Relaxed surfaces of BiIr2O6 (P-31m)

Miller indices refer to the conventional cell with roughly a = 5.2 Å, c = 4.8 Å. A slab's termination, or an adsorbate's site, needn't be the most stable one. Unless it was free, the lattice is the bulk crystal's, which may come from another functional.

A (10-11) slab (8 Bi, 16 Ir and 48 O atoms), relaxed in r2SCAN:
72
Lattice="5.2691 0 0 0 13.2523 0 0 0 26.72" pbc="T T F"
O 3.732 3.058 7.346
O 1.097 9.684 7.346
O 4.728 5.748 7.658
O 2.093 12.374 7.658
Ir 5.232 4.024 7.97
Ir 2.597 10.65 7.97
O 1.008 2.328 8.068
O 3.642 8.954 8.068
Bi 0.065 0.038 8.448
Bi 2.7 6.664 8.448
O 1.793 4.631 8.653
O 4.428 11.257 8.653
Ir 2.668 2.838 8.939
Ir 0.034 9.464 8.939
O 3.348 1.01 9.343
O 0.714 7.636 9.343
O 4.375 3.612 9.629
O 1.74 10.238 9.629
O 3.502 6.485 10.424
O 0.868 13.112 10.424
O 1.868 2.514 10.759
O 4.502 9.14 10.759
Ir 2.581 0.699 11.121
Ir 5.215 7.325 11.121
O 0.89 5.592 11.427
O 3.525 12.218 11.427
Bi 0.048 3.428 11.811
Bi 2.682 10.055 11.811
O 4.212 1.344 12.003
O 1.578 7.97 12.003
Ir 2.566 6.255 12.237
Ir 5.201 12.881 12.237
O 3.303 4.464 12.636
O 0.669 11.09 12.636
O 1.581 0.539 12.821
O 4.216 7.165 12.821
O 1.053 3.286 13.899
O 3.688 9.913 13.899
O 1.966 5.987 14.084
O 4.6 12.613 14.084
Ir 2.703 4.196 14.483
Ir 0.069 10.822 14.483
O 3.691 2.481 14.717
O 1.057 9.107 14.717
Bi 2.587 0.397 14.909
Bi 5.221 7.023 14.909
O 4.379 4.859 15.293
O 1.744 11.485 15.293
Ir 0.054 3.126 15.599
Ir 2.688 9.752 15.599
O 0.767 1.311 15.961
O 3.401 7.937 15.961
O 1.767 3.966 16.296
O 4.401 10.592 16.296
O 3.529 0.213 17.091
O 0.895 6.84 17.091
O 4.555 2.815 17.377
O 1.921 9.441 17.377
Ir 5.235 0.987 17.781
Ir 2.601 7.613 17.781
O 3.476 5.82 18.067
O 0.841 12.446 18.067
Bi 2.57 3.787 18.272
Bi 5.204 10.413 18.272
O 1.627 1.497 18.652
Ir 0.037 6.427 18.75
O 4.261 8.123 18.652
Ir 2.672 13.053 18.75
O 0.541 4.703 19.062
O 3.176 11.329 19.062
O 4.172 0.767 19.374
O 1.537 7.393 19.374

A (10-11) slab (8 Bi, 16 Ir and 48 O atoms), relaxed in r2SCAN:
72
Lattice="5.2691 0 0 0 13.2523 0 0 0 26.72" pbc="T T F"
O 0.081 5.606 7.153
O 2.715 12.232 7.153
O 3.741 3.106 7.369
O 1.107 9.732 7.369
Ir 5.253 4.057 7.926
Ir 2.619 10.683 7.926
O 1.036 2.382 8.051
O 3.67 9.008 8.051
Bi 5.104 0.058 8.499
Bi 2.469 6.684 8.499
O 1.791 4.626 8.821
O 4.425 11.252 8.821
Ir 2.662 2.854 8.965
Ir 0.027 9.48 8.965
O 3.3 0.915 9.273
O 0.665 7.541 9.273
O 4.462 3.492 9.662
O 1.828 10.118 9.662
O 3.423 6.475 10.421
O 0.788 13.102 10.421
O 1.877 2.499 10.74
O 4.511 9.125 10.74
Ir 2.523 0.676 11.126
Ir 5.157 7.302 11.126
O 0.819 5.564 11.467
O 3.453 12.19 11.467
Bi 0.012 3.442 11.773
Bi 2.646 10.068 11.773
O 4.157 1.302 11.991
O 1.523 7.928 11.991
Ir 2.521 6.253 12.239
Ir 5.156 12.88 12.239
O 3.306 4.469 12.613
O 0.672 11.095 12.613
O 1.519 0.558 12.794
O 4.153 7.184 12.794
O 1.116 3.267 13.926
O 3.75 9.893 13.926
O 1.963 5.982 14.107
O 4.597 12.609 14.107
Ir 2.748 4.198 14.481
Ir 0.113 10.824 14.481
O 3.746 2.523 14.729
O 1.112 9.149 14.729
Bi 2.623 0.383 14.947
Bi 5.257 7.009 14.947
O 4.451 4.888 15.253
O 1.816 11.514 15.253
Ir 0.112 3.149 15.594
Ir 2.746 9.775 15.594
O 0.758 1.326 15.98
O 3.392 7.952 15.98
O 1.846 3.976 16.299
O 4.481 10.602 16.299
O 3.441 0.333 17.058
O 0.807 6.959 17.058
O 4.604 2.91 17.447
O 1.969 9.536 17.447
Ir 5.242 0.971 17.755
Ir 2.608 7.597 17.755
O 3.478 5.825 17.899
O 0.844 12.451 17.899
Bi 2.8 3.767 18.221
Bi 0.165 10.393 18.221
O 1.599 1.443 18.669
O 4.233 8.069 18.669
Ir 0.016 6.394 18.794
Ir 2.65 13.02 18.794
O 4.163 0.719 19.351
O 1.528 7.345 19.351
O 5.188 4.845 19.567
O 2.554 11.472 19.567

A (0001) slab (8 Bi, 16 Ir and 48 O atoms), relaxed in r2SCAN:
72
Lattice="5.2691 0 0 0 9.1263 0 0 0 33.6781" pbc="T T F"
Bi 0.033 0 7.592
O 3.389 0 8.503
O 0.981 1.669 8.489
O 0.981 7.457 8.489
O 3.643 2.812 8.643
O 0.602 4.563 8.646
O 3.643 6.314 8.643
Ir 2.653 1.529 9.644
Ir 0.009 3.06 9.625
Ir 0.009 6.066 9.625
Ir 2.653 7.597 9.644
O 1.848 0 10.603
O 4.354 1.59 10.656
O 1.641 2.817 10.726
O 4.641 4.563 10.745
O 1.641 6.309 10.726
O 4.354 7.537 10.656
Bi 5.257 0 12.037
Bi 2.643 4.563 12.026
O 3.301 0 13.357
O 0.972 1.703 13.392
O 3.598 2.92 13.387
O 0.739 4.563 13.415
O 3.598 6.206 13.387
O 0.972 7.423 13.392
Ir 2.633 1.526 14.431
Ir 2.633 7.6 14.431
Ir 0.003 3.048 14.45
Ir 0.003 6.078 14.45
O 1.942 0 15.476
O 4.301 1.673 15.489
O 1.67 2.885 15.506
O 4.565 4.563 15.519
O 1.67 6.242 15.506
O 4.301 7.453 15.489
Bi 5.267 0 16.838
Bi 2.636 4.563 16.84
O 3.339 0 18.159
O 0.964 1.679 18.172
O 3.602 2.89 18.189
O 0.692 4.563 18.202
O 3.602 6.236 18.189
O 0.964 7.448 18.172
Ir 2.631 1.515 19.228
Ir 0.001 3.037 19.247
Ir 0.001 6.089 19.247
Ir 2.631 7.611 19.228
O 1.895 0 20.263
O 4.306 1.643 20.291
O 1.663 2.86 20.286
O 4.602 4.563 20.321
O 1.663 6.266 20.286
O 4.306 7.483 20.291
Bi 2.646 4.563 21.642
Bi 5.261 0 21.653
O 3.263 0 22.933
O 0.994 1.746 22.952
O 3.549 2.974 23.022
O 3.549 6.153 23.022
O 0.994 7.38 22.952
O 0.786 4.563 23.076
Ir 5.251 3.034 24.034
Ir 5.251 6.092 24.034
Ir 2.625 1.503 24.053
Ir 2.625 7.623 24.053
O 2.033 0 25.032
O 4.261 1.751 25.035
O 4.261 7.375 25.035
O 1.653 2.894 25.189
O 4.515 4.563 25.176
O 1.653 6.232 25.189
Bi 2.601 4.563 26.086

A (20-23) slab (8 Bi, 16 Ir and 48 O atoms, net moment 0.2 μB), relaxed in r2SCAN with the first 29 atoms held:
72
Lattice="5.2691 0 0 2.6345 16.7253 0 0 0 26.0604" pbc="T T F"
O 4.303 3.356 10.965
O 3.601 16.13 11.162
O 5.971 7.27 11.512
Ir 5.269 9.12 11.501
O 4.303 10.846 11.578
Bi 5.269 12.99 11.719
Ir 2.635 0.135 11.938
O 1.932 1.986 11.927
O 6.235 15.135 11.861
O 1.668 9.851 12.276
O 3.601 5.9 12.473
O 3.337 13.765 12.823
Ir 2.635 15.616 12.812
O 4.303 0.616 12.889
Bi 5.269 2.76 13.03
O 0.966 4.904 13.172
Ir 5.269 6.63 13.249
O 4.567 8.481 13.238
O 4.303 16.346 13.587
O 6.235 12.395 13.784
O 3.337 3.535 14.133
Ir 2.635 5.385 14.123
O 1.668 7.111 14.199
Bi 2.635 9.256 14.341
O 3.601 11.4 14.483
O 7.202 14.976 14.549
Ir 2.635 13.126 14.559
O 4.303 6.116 14.898
O 0.966 2.165 15.095
O 3.696 13.564 7.371
O 5.246 16.093 7.652
O 6.235 12.604 7.899
Bi 5.308 10.679 8.111
Ir 5.198 14.426 8.091
O 3.639 3.184 8.622
O 3.334 11.005 8.821
Ir 2.652 12.951 8.905
O 6.992 14.682 9.102
O 0.927 2.283 9.239
Bi 5.208 0.019 9.291
Ir 5.172 3.995 9.397
O 4.693 5.761 9.421
O 4.47 13.354 9.627
O 6.205 9.652 9.759
O 3.375 0.741 10.175
Ir 2.605 2.654 10.165
O 1.688 4.395 10.298
Bi 2.728 6.444 10.538
O 3.598 8.622 10.54
Ir 2.633 10.375 10.646
O 7.138 12.188 10.558
O 5.996 10.001 15.429
Ir 5.285 11.865 15.465
O 4.286 13.581 15.521
Bi 5.135 15.821 15.574
O 3.526 1.102 15.834
O 1.91 4.732 15.815
Ir 2.632 2.887 15.902
O 6.915 12.627 16.118
O 3.668 8.594 16.38
O 3.236 16.52 16.587
Ir 5.329 1.558 16.662
O 4.299 3.256 16.829
Bi 5.179 5.564 16.857
O 6.183 7.531 17.088
O 4.72 11.163 17.131
Ir 5.321 9.353 17.218
O 1.58 2.381 17.447
O 3.235 6.243 17.862
Ir 2.741 8.01 17.953
O 1.663 9.556 18.174
O 4.259 8.798 18.744

A (0001) slab (4 Bi, 8 Ir and 24 O atoms, net moment 0.1 μB), relaxed in r2SCAN with the first 18 atoms held:
36
Lattice="5.2691 0 0 -2.6345 4.5631 0 0 0 32.3303" pbc="T T F"
O 3.337 0 12.035
O 0.966 1.674 12.035
O -1.668 2.89 12.035
Ir 2.635 1.521 13.089
Ir 0 3.042 13.089
O 1.932 0 14.143
O -0.966 1.674 14.143
O 1.668 2.89 14.143
Bi 0 0 15.491
O 3.337 0 16.839
O 0.966 1.674 16.839
O -1.668 2.89 16.839
Ir 2.635 1.521 17.893
Ir 0 3.042 17.893
O 1.932 0 18.948
O -0.966 1.674 18.948
O 1.668 2.89 18.948
Bi 0 0 20.296
O 3.237 0 7.315
O 1.016 1.76 7.315
O -1.619 2.803 7.315
Ir 2.635 1.521 8.275
Ir 0 3.042 8.275
O 1.967 0 9.389
O -0.984 1.704 9.389
O 1.651 2.859 9.389
Bi 0 0 10.649
O 3.408 0 21.734
O 0.931 1.612 21.734
O -1.704 2.951 21.734
Ir 2.635 1.521 22.724
Ir 0 3.042 22.724
O 1.926 0 23.897
O -0.963 1.668 23.897
O 1.671 2.895 23.897
Bi 0 0 24.772

A (20-21) slab (6 Bi, 12 Ir and 36 O atoms, net moment 0.2 μB), relaxed in r2SCAN with the first 21 atoms held:
54
Lattice="5.2691 0 0 2.6345 10.6375 0 0 0 27.3752" pbc="T T F"
O 1.932 7.463 11.352
Ir 5.269 0.865 11.587
O 1.668 1.883 11.901
Bi 5.269 8.68 11.93
O 6.235 4.84 11.959
Ir 2.635 5.858 12.274
O 3.337 9.898 12.508
O 4.303 6.745 12.864
O 3.601 4.318 13.058
O 4.567 1.165 13.413
Ir 5.269 5.205 13.648
Bi 2.635 2.383 13.991
O 1.668 6.223 13.962
O 6.235 9.18 14.02
Ir 2.635 10.198 14.335
O 5.971 3.6 14.569
O 1.668 0.447 14.925
O 3.601 8.658 15.119
O 4.567 5.505 15.474
Ir 5.269 9.545 15.709
O 6.937 10.563 16.023
O 5.373 9.058 6.812
O 3.771 6.815 7.931
Bi 5.143 0.031 8.031
Ir 5.281 7.908 8.096
O 3.437 1.069 8.435
O 7.086 8.791 8.769
O 6.313 6.407 8.878
O 1.936 3.142 9.455
Ir 2.702 7.174 9.527
O 0.98 0.484 9.853
O 4.435 8.123 9.864
Bi 5.396 4.271 9.999
Ir 2.637 1.565 10.163
O 3.333 5.558 10.477
O 4.343 2.455 10.751
O 3.579 0.016 10.996
Bi 2.58 6.713 16.022
O 3.605 2.893 16.079
Ir 5.263 3.923 16.424
O 6.034 7.99 16.691
O 1.668 4.724 17.026
O 0.873 2.319 17.258
O 4.47 9.77 17.47
Ir 2.677 3.145 17.73
Bi 5.11 0.534 18.005
O 4.237 4.182 18.044
O 3.614 7.036 18.241
O 3.232 1.539 18.512
Ir 5.174 8.249 18.524
O 6.151 6.793 19.23
O 6.692 9.241 19.346
Ir 2.52 7.748 19.606
O 4.124 8.73 20.014

A (11-20) slab (8 Bi, 16 Ir and 48 O atoms, net moment 1.2 μB), relaxed in r2SCAN:
72
Lattice="9.1263 0 0 0 9.6091 0 0 0 24.2961" pbc="T T F"
O 4.563 3.106 7.233
O 4.563 7.942 7.241
O 1.729 3.4 7.277
O 7.397 3.4 7.277
O 1.68 8.142 7.302
O 7.446 8.142 7.302
Ir 3.025 2.471 8.168
Ir 6.102 2.471 8.168
Ir 3.038 7.232 8.169
Ir 6.088 7.232 8.169
Bi 0 9.391 8.219
Bi 0 4.694 8.271
O 4.563 1.333 8.838
O 4.563 6.082 8.816
O 1.738 1.288 9.151
O 7.388 1.288 9.151
O 1.708 6.045 9.168
O 7.418 6.045 9.168
O 2.922 3.353 9.871
O 6.205 3.353 9.871
O 2.924 8.125 9.862
O 6.203 8.125 9.862
O 0 3.418 9.999
O 0 8.204 9.996
Bi 4.563 0.14 10.822
Ir 1.525 2.348 10.815
Ir 7.601 2.348 10.815
Ir 1.523 7.142 10.821
Ir 7.603 7.142 10.821
Bi 4.563 4.932 10.864
O 0 1.311 11.529
O 0 6.132 11.552
O 2.908 1.346 11.817
O 6.218 1.346 11.817
O 2.885 6.126 11.841
O 6.242 6.126 11.841
O 1.655 3.458 12.479
O 7.471 3.458 12.479
O 1.679 8.287 12.456
O 7.448 8.287 12.456
O 4.563 8.282 12.744
O 4.563 3.494 12.767
Bi 0 9.481 13.432
Ir 3.038 2.456 13.481
Ir 6.088 2.456 13.481
Bi 0 4.665 13.474
Ir 3.04 7.271 13.475
Ir 6.086 7.271 13.475
O 4.563 1.386 14.297
O 4.563 6.209 14.3
O 1.642 1.451 14.425
O 7.485 1.451 14.425
O 1.639 6.288 14.434
O 7.487 6.288 14.434
O 2.825 3.517 15.145
O 6.301 3.517 15.145
O 2.855 8.368 15.129
O 6.271 8.368 15.129
O 0 3.472 15.458
O 0 8.332 15.481
Bi 4.563 0.11 16.025
Ir 1.539 2.333 16.128
Ir 7.588 2.333 16.128
Bi 4.563 5.022 16.077
Ir 1.525 7.182 16.127
Ir 7.601 7.182 16.127
O 2.834 1.405 17.019
O 6.292 1.405 17.019
O 2.883 6.272 16.994
O 6.243 6.272 16.994
O 0 1.698 17.063
O 0 6.471 17.055

A (4-2-21) slab (10 Bi, 20 Ir and 60 O atoms, net moment 0.7 μB), relaxed in r2SCAN with the first 36 atoms held:
90
Lattice="9.1263 0 0 -4.5631 9.9637 0 0 0 28.06" pbc="T T F"
Bi 0 6.027 11.617
O 4.563 7.512 11.937
O -1.674 7.582 12.192
O 1.674 7.582 12.192
Ir 3.042 3.71 12.252
Ir 6.084 3.71 12.252
O -2.89 9.802 12.312
O 2.89 9.802 12.312
O 0 9.871 12.566
Bi 0 1.393 12.887
O 4.563 2.879 13.208
O 1.674 2.949 13.462
O 7.453 2.949 13.462
Ir -1.521 9.04 13.522
Ir 1.521 9.04 13.522
O 2.89 5.168 13.582
O 6.237 5.168 13.582
O 0 5.238 13.837
Bi 4.563 6.723 14.157
O 0 8.209 14.478
O -2.89 8.279 14.733
O 2.89 8.279 14.733
Ir -1.521 4.407 14.793
Ir 1.521 4.407 14.793
O 2.89 0.534 14.852
O 6.237 0.534 14.852
O 0 0.604 15.107
Bi 4.563 2.09 15.428
O 0 3.575 15.748
O 2.89 3.645 16.003
O 6.237 3.645 16.003
O -1.674 5.865 16.123
O 1.674 5.865 16.123
Ir -3.042 9.737 16.063
Ir 3.042 9.737 16.063
O 4.563 5.934 16.377
O -2.762 7.963 7.212
O 2.762 7.963 7.212
O 0 7.888 7.318
Bi 0 0.193 8.041
Ir -1.533 7.576 8.416
Ir 1.533 7.576 8.416
O 1.627 1.345 8.649
O 7.5 1.345 8.649
O 2.763 3.856 8.645
O 6.364 3.856 8.645
O 0 3.691 8.775
Bi 4.563 5.277 9.181
O 0 6.718 9.408
Ir 1.538 2.974 9.678
Ir 7.588 2.974 9.678
O -2.87 6.803 9.727
O 2.87 6.803 9.727
O -1.613 8.937 9.77
O 1.613 8.937 9.77
O 4.563 9.082 9.964
Bi 4.563 0.745 10.5
O 0 2.148 10.727
O 2.939 2.212 10.918
O 6.187 2.212 10.918
Ir -3.039 8.313 10.987
Ir 3.039 8.313 10.987
O -1.62 4.423 11.069
O 1.62 4.423 11.069
O 4.563 4.565 11.19
Bi 0 7.36 16.749
O 4.563 8.935 17.16
O -1.672 9.072 17.3
O 1.672 9.072 17.3
O 1.671 1.272 17.362
O 7.455 1.272 17.362
Ir 3.04 5.098 17.383
Ir 6.086 5.098 17.383
O 4.563 1.355 17.645
Bi 0 2.735 17.786
O 4.563 4.389 18.319
Ir 3.032 0.501 18.631
Ir 6.094 0.501 18.631
O 1.955 3.983 18.601
O 7.172 3.983 18.601
O -2.849 6.714 18.586
O 2.849 6.714 18.586
Ir -1.25 5.786 19.077
Ir 1.25 5.786 19.077
Bi 4.563 8.491 19.249
O 0 7.35 19.35
O 4.563 0.217 19.709
O -2.899 9.884 19.749
O 2.899 9.884 19.749
O 0 4.973 20.223

A (4-2-21) slab (10 Bi, 20 Ir and 60 O atoms, net moment 2.8 μB), relaxed in r2SCAN with the first 36 atoms held:
90
Lattice="9.1263 0 0 -4.5631 9.9637 0 0 0 28.06" pbc="T T F"
Bi 0 6.027 11.617
O 4.563 7.512 11.937
O -1.674 7.582 12.192
O 1.674 7.582 12.192
Ir 3.042 3.71 12.252
Ir 6.084 3.71 12.252
O -2.89 9.802 12.312
O 2.89 9.802 12.312
O 0 9.871 12.566
Bi 0 1.393 12.887
O 4.563 2.879 13.208
O 1.674 2.949 13.462
O 7.453 2.949 13.462
Ir -1.521 9.04 13.522
Ir 1.521 9.04 13.522
O 2.89 5.168 13.582
O 6.237 5.168 13.582
O 0 5.238 13.837
Bi 4.563 6.723 14.157
O 0 8.209 14.478
O -2.89 8.279 14.733
O 2.89 8.279 14.733
Ir -1.521 4.407 14.793
Ir 1.521 4.407 14.793
O 2.89 0.534 14.852
O 6.237 0.534 14.852
O 0 0.604 15.107
Bi 4.563 2.09 15.428
O 0 3.575 15.748
O 2.89 3.645 16.003
O 6.237 3.645 16.003
O -1.674 5.865 16.123
O 1.674 5.865 16.123
Ir -3.042 9.737 16.063
Ir 3.042 9.737 16.063
O 4.563 5.934 16.377
O -2.761 7.97 7.213
O 2.761 7.97 7.213
O 0 7.893 7.319
Bi 0 0.193 8.042
Ir -1.533 7.576 8.416
Ir 1.533 7.576 8.416
O 1.627 1.347 8.649
O 7.499 1.347 8.649
O 2.767 3.856 8.649
O 6.359 3.856 8.649
O 0 3.692 8.775
Bi 4.563 5.276 9.18
O 0 6.714 9.408
Ir 1.537 2.975 9.678
Ir 7.589 2.975 9.678
O -2.87 6.803 9.727
O 2.87 6.803 9.727
O -1.612 8.936 9.77
O 1.612 8.936 9.77
O 4.563 9.084 9.964
Bi 4.563 0.746 10.501
O 0 2.149 10.726
O 2.937 2.211 10.921
O 6.189 2.211 10.921
Ir -3.038 8.312 10.987
Ir 3.038 8.312 10.987
O -1.619 4.423 11.071
O 1.619 4.423 11.071
O 4.563 4.563 11.194
Bi 0 7.382 16.609
O 4.563 8.94 17.145
O 1.666 1.281 17.34
O 7.46 1.281 17.34
O -1.665 9.064 17.291
O 1.665 9.064 17.291
Ir 3.044 5.1 17.384
Ir 6.082 5.1 17.384
O 4.563 1.368 17.649
Bi 0 2.68 17.764
O 4.563 4.391 18.324
Ir 3.05 0.493 18.628
Ir 6.076 0.493 18.628
O 1.951 3.999 18.614
O 7.175 3.999 18.614
O -2.848 6.687 18.632
O 2.848 6.687 18.632
Ir -1.263 5.748 19.14
Ir 1.263 5.748 19.14
O 0 7.261 19.343
Bi 4.563 8.513 19.258
O 4.563 0.138 19.737
O -2.917 9.898 19.727
O 2.917 9.898 19.727
O 0 4.957 20.3

A (10-10) slab (6 Bi, 12 Ir and 36 O atoms, net moment 2 μB), relaxed in r2SCAN:
54
Lattice="5.2691 0 0 0 9.6091 0 0 0 28.1494" pbc="T T F"
O 2.701 3.002 7.016
O 3.217 5.958 7.346
Bi 4.988 4.886 7.373
Ir 2.578 2.5 8.67
O 0.758 6.168 8.718
Ir 2.588 7.092 8.773
O 1.051 1.456 8.945
O 4.361 3.585 8.927
O 4.152 8.169 8.928
O 3.594 1.473 10.029
O 1.595 8.222 10.06
O 1.733 3.447 10.174
O 3.538 6.167 10.154
Ir 0.006 2.436 10.265
Ir 5.199 7.227 10.263
Bi 2.594 0.006 11.77
O 0.684 1.34 11.792
O 4.555 3.459 11.812
O 0.7 6.139 11.788
O 4.569 8.253 11.811
Bi 2.601 4.806 11.899
Ir 5.26 2.399 13.31
Ir 0.005 7.2 13.313
O 3.587 1.345 13.443
O 1.683 8.268 13.428
O 1.649 3.47 13.479
O 3.612 6.135 13.495
O 0.985 1.335 14.67
O 4.316 3.46 14.707
O 0.952 6.145 14.721
O 4.292 8.278 14.654
Ir 2.644 2.405 14.84
Ir 2.629 7.213 14.837
O 3.349 1.345 16.338
O 3.335 6.16 16.338
Bi 0.034 9.608 16.25
O 1.951 3.464 16.357
Bi 0.04 4.798 16.38
O 1.934 8.275 16.361
Ir 2.628 2.368 17.885
Ir 2.705 7.186 17.886
O 0.902 1.358 17.976
O 4.366 8.246 17.995
O 4.31 3.332 18.12
O 1.039 6.192 18.089
O 3.542 1.219 19.223
O 1.584 3.349 19.205
O 3.751 6.245 19.222
Ir 0.047 7.322 19.377
O 1.877 8.246 19.431
Ir 0.057 2.305 19.479
O 4.687 8.456 20.804
Bi 2.915 9.527 20.777
O 5.203 1.803 21.133

A (2-1-11) slab (10 Bi, 20 Ir and 60 O atoms), relaxed in r2SCAN with the first 36 atoms held:
90
Lattice="9.1263 0 0 0 10.9589 0 0 0 26.1769" pbc="T T F"
Ir 1.521 3.373 10.894
Ir 7.605 3.373 10.894
Ir 3.042 8.853 10.894
Ir 6.084 8.853 10.894
O 1.674 5.1 11.85
O 7.453 5.1 11.85
O 2.89 10.579 11.85
O 6.237 10.579 11.85
Bi 4.563 1.267 12.049
O 0 2.786 12.017
Bi 0 6.746 12.049
O 4.563 8.266 12.017
O 4.563 5.227 12.082
O 0 10.706 12.082
O 2.89 2.913 12.248
O 6.237 2.913 12.248
O 1.674 8.393 12.248
O 7.453 8.393 12.248
Ir 3.042 4.64 13.204
Ir 6.084 4.64 13.204
Ir 1.521 10.119 13.204
Ir 7.605 10.119 13.204
O 1.674 0.887 14.16
O 7.453 0.887 14.16
O 2.89 6.366 14.16
O 6.237 6.366 14.16
O 4.563 4.053 14.327
O 0 9.532 14.327
O 4.563 1.014 14.392
Bi 0 2.533 14.359
O 0 6.493 14.392
Bi 4.563 8.013 14.359
O 1.674 4.18 14.558
O 7.453 4.18 14.558
O 2.89 9.659 14.558
O 6.237 9.659 14.558
O 1.791 2.693 7.444
O 7.336 2.693 7.444
O 2.772 8.173 7.444
O 6.354 8.173 7.444
O 4.563 2.576 7.563
Bi 0 4.445 7.578
O 0 8.055 7.563
Bi 4.563 9.925 7.578
O 2.907 0.26 7.992
O 6.219 0.26 7.992
O 1.656 5.74 7.992
O 7.47 5.74 7.992
Ir 3.028 2.048 8.589
Ir 6.098 2.048 8.589
Ir 1.535 7.527 8.589
Ir 7.591 7.527 8.589
O 2.992 3.78 9.645
O 6.135 3.78 9.645
O 1.571 9.26 9.645
O 7.555 9.26 9.645
O 0 3.905 9.73
O 4.563 9.385 9.73
O 4.563 1.476 9.806
Bi 4.563 5.433 9.838
O 0 6.955 9.806
Bi 0 10.912 9.838
O 1.688 1.612 10.02
O 7.439 1.612 10.02
O 2.876 7.092 10.02
O 6.251 7.092 10.02
Ir 3.062 0.422 15.522
Ir 6.064 0.422 15.522
Ir 1.501 5.901 15.522
Ir 7.625 5.901 15.522
O 2.908 2.199 16.515
O 6.219 2.199 16.515
Bi 4.563 3.793 16.516
O 1.657 7.679 16.515
O 7.469 7.679 16.515
Bi 0 9.273 16.516
O 0 5.418 16.594
O 4.563 10.895 16.594
O 2.704 5.315 16.919
O 6.423 5.315 16.919
O 1.858 10.795 16.918
O 7.269 10.795 16.918
Ir 1.232 1.658 17.395
Ir 7.894 1.658 17.395
Ir 3.331 7.136 17.396
Ir 5.795 7.136 17.396
O 0 3.111 17.717
O 4.563 8.589 17.718
O 0 0.853 18.56
O 4.563 6.33 18.561

A (10-12) slab (10 Bi, 20 Ir and 60 O atoms, net moment 0.4 μB), relaxed in r2SCAN with the first 42 atoms held:
90
Lattice="5.2691 0 0 0 20.6274 0 0 0 27.5209" pbc="T T F"
O 0.966 1.385 11.481
O 0.966 11.699 11.481
Bi 2.635 8.514 11.635
Bi 2.635 18.828 11.635
O 4.303 5.329 11.788
O 4.303 15.643 11.788
O 3.601 0.309 12.048
O 3.601 10.623 12.048
Ir 2.635 2.011 12.343
Ir 2.635 12.325 12.343
O 1.932 3.848 12.568
O 1.932 14.162 12.568
O 0.702 9.142 12.827
O 0.702 19.456 12.827
Ir 0 0.665 13.052
Ir 0 10.979 13.052
O 4.303 2.367 13.347
O 4.303 12.681 13.347
O 3.601 7.661 13.607
O 3.601 17.975 13.607
Bi 0 4.476 13.76
Bi 0 14.79 13.76
O 1.668 1.291 13.914
O 1.668 11.605 13.914
O 0.966 6.585 14.174
O 0.966 16.899 14.174
Ir 0 8.287 14.469
Ir 0 18.601 14.469
O 4.567 10.124 14.693
O 4.567 20.438 14.693
O 3.337 5.104 14.953
O 3.337 15.418 14.953
Ir 2.635 6.941 15.178
Ir 2.635 17.255 15.178
O 1.668 8.643 15.473
O 1.668 18.957 15.473
O 0.966 3.623 15.733
O 0.966 13.937 15.733
Bi 2.635 0.438 15.886
Bi 2.635 10.752 15.886
O 4.303 7.567 16.04
O 4.303 17.881 16.04
O 1.065 20.004 7.391
Bi 2.655 17.08 7.782
O 3.606 19.011 7.776
O 2.597 1.847 8.024
Ir 2.562 0.134 8.229
O 0.659 17.263 8.486
Ir 0.016 19.192 8.827
O 4.363 0.261 9.259
O 3.535 15.795 9.257
O 3.615 5.505 9.449
O 1.849 19.451 9.588
Bi 5.21 2.268 9.718
Bi 0.014 12.703 9.847
O 0.916 4.529 9.942
O 0.918 14.606 9.883
Ir 5.239 16.402 10.222
Ir 5.154 6.197 10.323
O 4.5 18.208 10.361
O 4.665 7.952 10.557
O 3.37 13.153 10.615
O 3.366 2.862 10.675
Ir 2.594 4.76 10.913
Ir 2.626 15.047 10.942
O 1.663 16.744 11.174
O 1.681 6.483 11.266
O 3.561 2.462 16.304
O 3.633 12.858 16.252
Ir 2.654 4.215 16.618
Ir 2.653 14.575 16.622
O 1.925 6.063 16.778
O 2.058 16.386 16.756
O 0.621 1.053 16.92
O 0.742 11.35 17.035
Ir 0.097 2.784 17.205
Ir 0.014 13.201 17.327
O 4.323 4.443 17.585
O 4.248 14.763 17.63
O 3.69 9.797 17.804
Bi 5.194 6.745 17.897
O 1.611 3.508 18.084
O 1.628 13.872 18.063
O 0.927 8.66 18.376
Ir 0.065 10.455 18.724
O 4.716 12.243 18.866
O 3.245 7.288 18.997
Ir 2.758 9.031 19.295
O 1.681 10.539 19.692
O 4.278 9.712 20.176
